Relaxed structures: R-3m GeSb2Te4(0001) on Immm K2PtS2(013)

8 cells of GeSb2Te4(0001) on 3 of K2PtS2(013), with [4-510] along [100]; the film is strained by +3.8% and −4.1% in the plane and +0.4% along its normal. The learned potential PET-MAD placed the film on the substrate, for up to three pairs of terminations. DFT then relaxed up to 6 Å on each side of the interface, with the rest of the substrate held and the rest of the film rigid, and the same atoms of each slab alone.

The interface (16 Ge, 48 K, 24 Pt, 48 S, 32 Sb and 64 Te atoms), relaxed in r2SCAN+rVV10:
232
Lattice="-10.8304 0 0 -1.8051 -11.5635 0 0 0 61.44" pbc="T T F"
S -10.832 -0.317 6.616
S -7.222 -0.317 6.616
S -3.612 -0.317 6.616
K -10.828 -6.864 7.052
K -7.218 -6.864 7.052
K -3.608 -6.864 7.052
Pt -10.832 -10.525 7.269
Pt -7.222 -10.525 7.269
Pt -3.612 -10.525 7.269
K -9.022 -2.573 7.486
K -5.412 -2.573 7.486
K -1.802 -2.573 7.486
S -9.027 -9.137 7.904
S -5.417 -9.137 7.904
S -1.807 -9.137 7.904
S -9.029 -5.403 9.16
S -5.419 -5.403 9.16
S -1.808 -5.403 9.16
Pt -10.834 -4.07 9.917
Pt -7.224 -4.07 9.917
Pt -3.614 -4.07 9.917
K -10.828 -0.077 9.85
K -7.218 -0.077 9.85
K -3.608 -0.077 9.85
K -10.83 -8.025 10.276
K -7.219 -8.025 10.276
K -3.609 -8.025 10.276
S -9.029 -2.721 10.663
S -5.419 -2.721 10.663
S -1.809 -2.721 10.663
S -10.83 -10.581 12.237
S -7.22 -10.581 12.237
S -3.61 -10.581 12.237
K -9.025 -5.224 12.635
K -5.415 -5.224 12.635
K -1.805 -5.224 12.635
Pt -9.025 -9.175 12.855
Pt -5.415 -9.175 12.855
Pt -1.805 -9.175 12.855
K -10.83 -1.563 13.074
K -7.22 -1.563 13.074
K -3.61 -1.563 13.074
S -10.83 -7.77 13.473
S -7.22 -7.77 13.473
S -3.61 -7.77 13.473
S -10.83 -4.12 15.077
S -7.22 -4.12 15.077
S -3.61 -4.12 15.077
K -10.83 -10.327 15.475
K -7.22 -10.327 15.475
K -3.61 -10.327 15.475
Pt -9.025 -2.715 15.695
Pt -5.415 -2.715 15.695
Pt -1.805 -2.715 15.695
K -9.025 -6.666 15.914
K -5.415 -6.666 15.914
K -1.805 -6.666 15.914
S -10.83 -1.309 16.313
S -7.22 -1.309 16.313
S -3.61 -1.309 16.313
S -9.025 -9.224 17.917
S -5.415 -9.224 17.917
S -1.805 -9.224 17.917
K -10.83 -3.867 18.315
K -7.22 -3.867 18.315
K -3.61 -3.867 18.315
Pt -10.83 -7.818 18.535
Pt -7.22 -7.818 18.535
Pt -3.61 -7.818 18.535
K -9.025 -0.205 18.755
K -5.415 -0.205 18.755
K -1.805 -0.205 18.755
S -9.025 -6.412 19.153
S -5.415 -6.412 19.153
S -1.805 -6.412 19.153
S -9.025 -2.763 20.757
S -5.415 -2.763 20.757
S -1.805 -2.763 20.757
K -9.025 -8.97 21.155
K -5.415 -8.97 21.155
K -1.805 -8.97 21.155
Pt -10.83 -1.357 21.375
Pt -7.22 -1.357 21.375
Pt -3.61 -1.357 21.375
K -10.83 -5.309 21.595
K -7.22 -5.309 21.595
K -3.61 -5.309 21.595
S -10.83 -11.515 21.993
S -7.22 -11.515 21.993
S -3.61 -11.515 21.993
S -10.834 -7.815 23.588
S -7.221 -7.802 23.553
S -3.614 -7.816 23.585
K -1.795 -2.558 24
K -9.024 -2.541 23.976
K -5.388 -2.544 23.984
K -9.028 -10.409 24.312
Pt -1.809 -6.457 24.303
Pt -9.029 -6.448 24.291
Pt -5.415 -6.446 24.288
K -5.401 -10.419 24.362
K -1.804 -10.4 24.386
S -10.839 -5.099 25.022
S -7.221 -5.085 25.004
S -3.612 -5.097 25.036
S -7.207 -1.387 26.245
S -10.817 -1.395 26.315
S -3.575 -1.398 26.325
K -7.189 -7.807 26.763
Pt -10.807 -11.562 26.889
Pt -7.196 -11.56 26.874
K -10.818 -7.763 26.923
K -3.589 -7.768 26.867
Pt -3.586 -11.558 26.952
K -9.083 -3.738 27.308
S -8.988 -10.155 27.388
K -5.477 -3.626 27.374
S -5.39 -10.157 27.506
K -1.803 -3.671 27.476
S -1.766 -10.194 27.556
Te -10.862 -5.824 30.187
Te -0.744 -1.481 30.23
Te -4.611 -0.121 30.183
Te -10.258 -10.195 30.255
Te -3.237 -8.755 30.309
Te -7.042 -7.286 30.282
Te -3.885 -4.447 30.335
Te -7.709 -2.929 30.345
Sb -4.105 -11.15 31.933
Sb -7.904 -9.719 31.932
Sb -11.683 -8.293 32.007
Sb -8.464 -5.321 31.991
Sb -1.459 -3.833 31.956
Sb -5.326 -2.362 32.011
Sb -9.251 -0.939 32.018
Sb -4.645 -6.855 32.052
Te -12.471 -10.547 33.971
Te -5.459 -9.128 34.003
Te -9.289 -7.695 33.984
Te -2.312 -6.21 34.012
Te -6.171 -4.801 34.021
Te -9.98 -3.347 33.993
Te -2.962 -1.91 33.976
Te -6.82 -0.457 33.968
Ge -6.229 -11.464 35.676
Ge -10.065 -10.019 35.676
Ge -3.07 -8.573 35.676
Ge -6.906 -7.128 35.676
Ge -10.742 -5.683 35.676
Ge -3.747 -4.237 35.676
Ge -7.583 -2.792 35.676
Ge -0.588 -1.346 35.676
Te -3.887 -10.973 37.37
Te -7.722 -9.528 37.37
Te -11.558 -8.083 37.37
Te -4.564 -6.637 37.37
Te -8.399 -5.192 37.37
Te -1.405 -3.746 37.37
Te -5.24 -2.301 37.37
Te -9.076 -0.855 37.37
Sb -12.368 -10.462 39.385
Sb -5.373 -9.016 39.385
Sb -9.209 -7.571 39.385
Sb -2.214 -6.125 39.385
Sb -6.05 -4.68 39.385
Sb -9.886 -3.235 39.385
Sb -2.891 -1.789 39.385
Sb -6.727 -0.344 39.385
Te -6.174 -11.408 41.083
Te -10.01 -9.962 41.083
Te -3.015 -8.517 41.083
Te -6.851 -7.071 41.083
Te -10.687 -5.626 41.083
Te -3.692 -4.18 41.083
Te -7.528 -2.735 41.083
Te -0.533 -1.29 41.083
Te -3.957 -11.048 44.073
Te -7.793 -9.603 44.073
Te -11.629 -8.158 44.073
Te -4.634 -6.712 44.073
Te -8.47 -5.267 44.073
Te -1.475 -3.821 44.073
Te -5.311 -2.376 44.073
Te -9.146 -0.93 44.073
Sb -12.426 -10.543 45.771
Sb -5.431 -9.097 45.771
Sb -9.267 -7.652 45.771
Sb -2.272 -6.206 45.771
Sb -6.108 -4.761 45.771
Sb -9.944 -3.315 45.771
Sb -2.949 -1.87 45.771
Sb -6.785 -0.424 45.771
Te -6.247 -11.483 47.788
Te -10.082 -10.038 47.788
Te -3.088 -8.593 47.788
Te -6.923 -7.147 47.788
Te -10.759 -5.702 47.788
Te -3.764 -4.256 47.788
Te -7.6 -2.811 47.788
Te -0.606 -1.365 47.788
Ge -3.897 -10.982 49.482
Ge -7.733 -9.537 49.482
Ge -11.569 -8.092 49.482
Ge -4.574 -6.646 49.482
Ge -8.41 -5.201 49.482
Ge -1.416 -3.755 49.482
Ge -5.251 -2.31 49.482
Ge -9.087 -0.864 49.482
Te -12.332 -10.429 51.136
Te -5.337 -8.983 51.136
Te -9.173 -7.538 51.136
Te -2.178 -6.093 51.136
Te -6.014 -4.647 51.136
Te -9.85 -3.202 51.136
Te -2.855 -1.756 51.136
Te -6.691 -0.311 51.136
Sb -6.108 -11.32 53.154
Sb -9.944 -9.875 53.154
Sb -2.949 -8.43 53.154
Sb -6.785 -6.984 53.154
Sb -10.621 -5.539 53.154
Sb -3.626 -4.093 53.154
Sb -7.462 -2.648 53.154
Sb -0.468 -1.202 53.154
Te -3.736 -10.806 54.851
Te -7.572 -9.36 54.851
Te -11.408 -7.915 54.851
Te -4.413 -6.469 54.851
Te -8.249 -5.024 54.851
Te -1.254 -3.579 54.851
Te -5.09 -2.133 54.851
Te -8.926 -0.688 54.851

The strained slab of R-3m GeSb2Te4(0001) alone (16 Ge, 32 Sb and 64 Te atoms), relaxed in r2SCAN+rVV10:
112
Lattice="-10.8304 0 0 -1.8051 -11.5635 0 0 0 38.4" pbc="T T F"
Te -10.224 -10.195 6.932
Te -3.231 -8.75 6.931
Te -7.063 -7.303 6.928
Te -10.901 -5.861 6.931
Te -3.906 -4.413 6.928
Te -7.742 -2.969 6.929
Te -0.749 -1.523 6.93
Te -4.582 -0.078 6.928
Sb -4.011 -11.12 8.626
Sb -7.843 -9.674 8.624
Sb -11.682 -8.228 8.626
Sb -4.686 -6.781 8.624
Sb -8.523 -5.338 8.626
Sb -1.528 -3.893 8.625
Sb -5.362 -2.447 8.625
Sb -9.2 -1.003 8.624
Te -12.46 -10.568 10.641
Te -5.465 -9.121 10.642
Te -9.302 -7.677 10.643
Te -2.307 -6.231 10.642
Te -6.144 -4.785 10.643
Te -9.98 -3.339 10.644
Te -2.983 -1.895 10.644
Te -6.819 -0.449 10.642
Ge -6.226 -11.458 12.298
Ge -10.062 -10.012 12.298
Ge -3.067 -8.567 12.298
Ge -6.903 -7.121 12.298
Ge -10.738 -5.676 12.298
Ge -3.744 -4.23 12.298
Ge -7.58 -2.785 12.298
Ge -0.585 -1.339 12.298
Te -3.883 -10.967 13.992
Te -7.719 -9.521 13.992
Te -11.555 -8.076 13.992
Te -4.56 -6.63 13.992
Te -8.396 -5.185 13.992
Te -1.401 -3.74 13.992
Te -5.237 -2.294 13.992
Te -9.073 -0.849 13.992
Sb -12.364 -10.455 16.006
Sb -5.37 -9.009 16.006
Sb -9.206 -7.564 16.006
Sb -2.211 -6.119 16.006
Sb -6.047 -4.673 16.006
Sb -9.883 -3.228 16.006
Sb -2.888 -1.782 16.006
Sb -6.724 -0.337 16.006
Te -6.171 -11.401 17.704
Te -10.007 -9.956 17.704
Te -3.012 -8.51 17.704
Te -6.848 -7.065 17.704
Te -10.684 -5.619 17.704
Te -3.689 -4.174 17.704
Te -7.525 -2.728 17.704
Te -0.53 -1.283 17.704
Te -3.954 -11.042 20.694
Te -7.789 -9.596 20.694
Te -11.625 -8.151 20.694
Te -4.631 -6.705 20.694
Te -8.466 -5.26 20.694
Te -1.472 -3.814 20.694
Te -5.308 -2.369 20.694
Te -9.143 -0.924 20.694
Sb -12.422 -10.536 22.392
Sb -5.428 -9.091 22.392
Sb -9.264 -7.645 22.392
Sb -2.269 -6.2 22.392
Sb -6.105 -4.754 22.392
Sb -9.941 -3.309 22.392
Sb -2.946 -1.863 22.392
Sb -6.782 -0.418 22.392
Te -6.243 -11.477 24.41
Te -10.079 -10.031 24.41
Te -3.084 -8.586 24.41
Te -6.92 -7.141 24.41
Te -10.756 -5.695 24.41
Te -3.761 -4.25 24.41
Te -7.597 -2.804 24.41
Te -0.602 -1.359 24.41
Ge -3.894 -10.976 26.103
Ge -7.73 -9.53 26.103
Ge -11.566 -8.085 26.103
Ge -4.571 -6.639 26.103
Ge -8.407 -5.194 26.103
Ge -1.412 -3.749 26.103
Ge -5.248 -2.303 26.103
Ge -9.084 -0.858 26.103
Te -12.328 -10.422 27.758
Te -5.334 -8.977 27.758
Te -9.17 -7.531 27.758
Te -2.175 -6.086 27.758
Te -6.011 -4.64 27.758
Te -9.846 -3.195 27.758
Te -2.852 -1.749 27.758
Te -6.688 -0.304 27.758
Sb -6.105 -11.314 29.776
Sb -9.941 -9.868 29.776
Sb -2.946 -8.423 29.776
Sb -6.782 -6.977 29.776
Sb -10.618 -5.532 29.776
Sb -3.623 -4.087 29.776
Sb -7.459 -2.641 29.776
Sb -0.464 -1.196 29.776
Te -3.733 -10.799 31.472
Te -7.569 -9.354 31.472
Te -11.405 -7.908 31.472
Te -4.41 -6.463 31.472
Te -8.246 -5.017 31.472
Te -1.251 -3.572 31.472
Te -5.087 -2.126 31.472
Te -8.923 -0.681 31.472
